Relaxed structures from a DFT study of interstitial H in amorphous In-Ga-Zn oxide (In:Ga:Zn = 1:1:4)

They can include metastable forms and reference structures, such as a clean host or a free molecule. Learned potentials proposed many of the starting structures, and made any amorphous part.

A periodic cell (Ga12In12O84Zn48), relaxed in r2SCAN:
156
Lattice="12.4251 0 0 0 12.4251 0 0 0 12.4251" pbc="T T T"
Zn 3.976 4.348 0.235
Zn 5.925 9.38 0.345
O 4.037 0.642 0.42
Zn 5.847 1.498 0.431
O 9.737 10.124 0.447
Zn 10.665 3.288 0.527
O 2.092 3.528 0.579
O 2.297 10.787 0.59
O 5.661 3.428 0.854
O 4.292 8.309 0.934
Ga 10.583 8.533 0.9
Ga 1.156 12.293 0.873
Zn 7.525 3.956 0.962
O 11.043 5.158 1.117
Zn 7.531 7.079 1.237
O 11.77 11.981 1.199
O 12.354 8.672 1.281
In 0.775 5.246 1.362
O 9.061 0.311 1.482
Zn 8.457 10.818 1.717
O 9.391 7.461 1.78
O 6.831 9.897 1.919
O 3.691 5.152 1.961
Zn 3.348 9.994 2.107
O 10.841 2.436 2.187
Ga 2.142 2.651 2.21
Ga 10.703 0.629 2.285
O 1.517 0.919 2.271
O 6.269 1.002 2.289
Zn 4.438 0.61 2.47
Zn 10.025 5.816 2.647
In 4.14 7.006 2.63
Zn 5.007 3.793 2.724
O 8.342 4.588 2.662
O 6.369 6.873 2.798
O 0.84 6.489 3.003
O 3.713 2.365 3.087
O 1.025 3.781 3.144
Zn 7.801 0.5 3.182
O 2.811 8.616 3.278
O 3.758 11.479 3.327
Zn 9.456 3.219 3.401
In 0.645 8.549 3.37
Zn 6.698 8.727 3.383
O 0.706 10.655 3.635
O 8.989 11.272 3.571
Zn 1.899 12.107 3.941
Zn 7.23 5.485 4.041
O 11.168 0.532 4.064
O 11.08 8.891 4.127
Zn 0.021 2.407 4.21
O 8.275 1.919 4.422
Zn 1.694 5.366 4.416
O 5.799 4.143 4.454
O 9.829 6.132 4.503
O 3.504 6.393 4.563
In 11.312 10.936 4.659
O 10.816 3.287 4.832
O 5.36 9.012 4.788
O 8.13 8.671 4.897
Zn 4.89 11.014 4.861
O 1.539 1.294 5.014
Zn 3.214 2.346 5.017
Ga 9.873 7.87 5.039
Ga 8.279 10.567 5.073
Zn 9.957 1.515 5.325
Zn 6.585 2.444 5.288
In 3.356 8.404 5.408
O 6.727 11.495 5.442
Zn 10.995 5.025 5.632
O 4.893 1.604 5.696
O 2.704 4.122 5.794
O 1.287 8.561 5.88
In 4.615 5.185 5.954
O 0.333 5.777 6.033
O 7.014 6.007 5.992
O 3.265 10.587 6.018
O 9.699 10.664 6.233
In 6.501 8.017 6.324
O 12.416 11.577 6.432
O 4.614 7.198 6.81
O 10.397 7.823 6.839
Zn 1.39 10.288 6.757
Zn 0.006 7.541 6.853
In 0.914 0.977 7.064
O 10.306 1.197 7.117
O 0.276 2.903 7.119
Zn 8.03 4.823 7.114
O 7.354 2.973 7.151
Zn 6.908 11.475 7.33
Zn 4.401 2.064 7.436
O 9.918 4.891 7.357
In 1.413 4.611 7.456
Zn 10.805 11.816 7.565
O 7.175 9.445 7.678
Zn 3.79 11.354 7.726
O 2.879 0.725 7.803
Zn 9.188 9.133 7.793
Zn 8.652 1.789 7.948
Zn 11.016 3.288 7.93
O 4.556 4.162 7.857
O 3.947 9.383 8.483
Zn 3.901 7.381 8.561
O 5.488 11.581 8.635
O 8.01 0.071 8.653
Zn 6.181 3.49 8.73
In 10.427 6.421 8.74
O 2.486 6.043 8.784
O 1.088 10.388 8.783
O 12.249 4.883 8.895
O 12.202 7.659 8.916
O 10.258 10.467 8.926
O 12.339 0.516 9.025
O 8.81 7.688 9.232
O 5.143 1.935 9.281
O 9.782 2.616 9.339
O 7.364 4.776 9.482
Zn 11.867 9.461 9.453
In 5.862 9.668 9.533
Zn 3.58 4.563 9.613
Zn 3.272 1.317 9.68
Zn 6.284 0.492 9.807
Zn 2.618 9.684 9.756
Ga 8.957 11.464 9.836
O 2.473 3.024 9.995
O 5.276 7.655 9.986
Zn 1.189 6.836 10.07
Ga 0.931 11.86 10.11
Zn 11.159 1.542 10.17
O 2.862 11.811 10.262
Zn 8.813 3.87 10.458
O 7.848 10.157 10.451
O 10.242 5.261 10.56
Ga 12.003 4.648 10.686
In 6.517 6.165 10.801
Ga 8.666 8.534 10.886
O 9.997 0.042 11.049
O 2.2 8.299 11.04
O 4.437 5.5 11.189
O 12.322 10.504 11.164
O 11.877 2.952 11.403
O 4.948 10.305 11.407
O 6.925 0.662 11.53
Zn 1.417 2.509 11.501
O 0.95 0.618 11.635
O 0.732 5.713 11.647
Zn 3.944 7.506 11.601
O 10.273 7.911 11.577
O 7.174 8.031 11.93
Ga 3.738 11.569 11.902
Zn 8.61 1.106 12.218
O 8.863 3.015 12.236
Ga 10.94 11.288 12.154
Zn 9.8 6.089 12.253
Zn 1.1 9.238 12.337
O 7.843 5.587 12.351
